Relaxed structures from a DFT study of Hf(N(CH3)2)Cp adsorbed on Hf/N-terminated HfN(100)

They can include metastable forms and reference structures, such as a clean host or a free molecule. Learned potentials proposed many of the starting structures, and made any amorphous part.

A slab (C7H11Hf41N41), relaxed in rev-vdW-DF2 with the first 40 atoms held:
100
Lattice="10.1277 0 0 0 10.1277 0 0 0 25" pbc="T T F"
N 0.01 0 6
Hf 5.074 0 6
N 3.048 1.013 6
Hf 8.112 1.013 6
Hf 1.023 2.026 6
N 6.087 2.026 6
Hf 4.061 3.038 6
N 9.125 3.038 6
N 2.035 4.051 6
Hf 7.099 4.051 6
Hf 0.01 5.064 6
N 5.074 5.064 6
Hf 3.048 6.077 6
N 8.112 6.077 6
N 1.023 7.089 6
Hf 6.087 7.089 6
N 4.061 8.102 6
Hf 9.125 8.102 6
Hf 2.035 9.115 6
N 7.099 9.115 6
Hf 0.01 0 8.265
N 5.074 0 8.265
Hf 3.048 1.013 8.265
N 8.112 1.013 8.265
N 1.023 2.026 8.265
Hf 6.087 2.026 8.265
N 4.061 3.038 8.265
Hf 9.125 3.038 8.265
Hf 2.035 4.051 8.265
N 7.099 4.051 8.265
N 0.01 5.064 8.265
Hf 5.074 5.064 8.265
N 3.048 6.077 8.265
Hf 8.112 6.077 8.265
Hf 1.023 7.089 8.265
N 6.087 7.089 8.265
Hf 4.061 8.102 8.265
N 9.125 8.102 8.265
N 2.035 9.115 8.265
Hf 7.099 9.115 8.265
Hf 5.093 0.004 10.526
Hf 0.996 2.017 10.524
Hf 4.07 3.028 10.521
N 9.124 3.041 10.539
Hf 7.105 4.022 10.523
Hf 0.002 5.045 10.523
Hf 3.047 6.072 10.522
Hf 6.091 7.099 10.528
Hf 9.12 8.121 10.527
Hf 2.021 9.117 10.519
N 0.006 0.003 10.567
N 3.045 1.009 10.56
Hf 8.115 1.017 10.626
N 6.089 2.019 10.569
N 2.034 4.04 10.552
N 5.08 5.065 10.559
N 8.111 6.071 10.553
N 1.016 7.083 10.557
N 4.058 8.104 10.554
N 7.104 9.121 10.562
Hf 3.045 1.006 12.705
Hf 2.044 4.05 12.7
Hf 5.059 5.07 12.706
Hf 8.114 6.069 12.692
Hf 1.03 7.069 12.705
Hf 4.043 8.094 12.701
N 8.12 1.028 12.807
N 1.046 2.027 12.796
Hf 6.021 2.042 12.811
Hf 9.142 3.066 12.825
N 7.083 4.07 12.793
N 0.017 5.076 12.829
N 3.045 6.071 12.849
N 6.077 7.066 12.837
N 9.133 8.063 12.813
Hf 7.078 9.075 12.785
Hf 0.062 10.08 12.81
N 5.042 10.109 12.812
N 4.044 3.038 12.865
N 2.045 9.1 12.862
Hf 8.124 1.024 14.922
H 6.634 8.202 15.012
N 9.098 3.002 15.157
H 0.892 2.146 15.422
H 7.256 4.023 15.408
H 0.847 3.939 15.57
H 8.715 5.068 15.553
C 7.062 9.027 15.602
C 0.297 2.994 15.79
C 8.291 4.061 15.779
H 5.257 0.173 16.029
H 9.169 8.324 15.967
C 8.368 9.02 16.2
C 6.299 10.068 16.231
H 0.217 2.92 16.892
H 8.277 3.963 16.882
C 7.126 0.55 17.207
C 8.394 10.036 17.187
H 9.252 0.17 17.803
H 6.843 1.387 17.842

A slab (C7H11Hf41N41), relaxed in rev-vdW-DF2 with the first 40 atoms held:
100
Lattice="10.1277 0 0 0 10.1277 0 0 0 25" pbc="T T F"
N 0.01 0 6
Hf 5.074 0 6
N 3.048 1.013 6
Hf 8.112 1.013 6
Hf 1.023 2.026 6
N 6.087 2.026 6
Hf 4.061 3.038 6
N 9.125 3.038 6
N 2.035 4.051 6
Hf 7.099 4.051 6
Hf 0.01 5.064 6
N 5.074 5.064 6
Hf 3.048 6.077 6
N 8.112 6.077 6
N 1.023 7.089 6
Hf 6.087 7.089 6
N 4.061 8.102 6
Hf 9.125 8.102 6
Hf 2.035 9.115 6
N 7.099 9.115 6
Hf 0.01 0 8.265
N 5.074 0 8.265
Hf 3.048 1.013 8.265
N 8.112 1.013 8.265
N 1.023 2.026 8.265
Hf 6.087 2.026 8.265
N 4.061 3.038 8.265
Hf 9.125 3.038 8.265
Hf 2.035 4.051 8.265
N 7.099 4.051 8.265
N 0.01 5.064 8.265
Hf 5.074 5.064 8.265
N 3.048 6.077 8.265
Hf 8.112 6.077 8.265
Hf 1.023 7.089 8.265
N 6.087 7.089 8.265
Hf 4.061 8.102 8.265
N 9.125 8.102 8.265
N 2.035 9.115 8.265
Hf 7.099 9.115 8.265
Hf 5.064 0.004 10.528
Hf 8.141 1.018 10.523
Hf 4.042 3.033 10.527
N 9.123 3.038 10.539
Hf 7.119 4.043 10.523
Hf 0.019 5.037 10.524
Hf 3.047 6.062 10.519
Hf 6.091 7.088 10.522
Hf 9.135 8.111 10.521
Hf 2.031 9.134 10.526
N 0.017 0.002 10.569
N 3.042 1.017 10.562
Hf 1.019 2.028 10.626
N 6.092 2.024 10.553
N 2.033 4.047 10.566
N 5.08 5.057 10.557
N 8.123 6.075 10.552
N 1.026 7.086 10.56
N 4.059 8.099 10.554
N 7.099 9.121 10.559
Hf 6.094 2.027 12.692
Hf 5.095 5.071 12.705
Hf 8.113 6.085 12.7
Hf 1.03 7.086 12.705
Hf 4.069 8.084 12.701
Hf 7.093 9.1 12.706
Hf 3.088 0.991 12.785
N 8.093 0.997 12.794
N 1.008 2.034 12.806
N 4.1 3.046 12.812
Hf 9.097 3.055 12.825
Hf 2.083 4.103 12.809
N 7.087 4.058 12.829
N 0.009 5.087 12.795
N 6.093 7.086 12.849
N 2.054 9.083 12.812
N 5.098 10.118 12.837
Hf 10.121 10.062 12.812
N 3.063 6.086 12.862
N 9.125 8.085 12.865
Hf 1.011 2.04 14.922
H 3.949 0.53 15.017
N 9.162 3.013 15.156
H 8.145 1.17 15.41
H 10.014 4.936 15.418
C 3.131 0.969 15.607
H 7.096 2.627 15.556
H 8.22 4.889 15.564
C 8.104 2.205 15.78
C 9.166 4.341 15.786
H 3.851 3.074 15.948
H 1.844 9.306 16.055
C 2.085 0.22 16.245
C 3.15 2.28 16.191
H 8.204 2.192 16.883
H 9.239 4.264 16.889
C 1.485 1.061 17.215
C 2.136 2.325 17.18
H 1.883 3.192 17.788
H 0.648 0.792 17.856
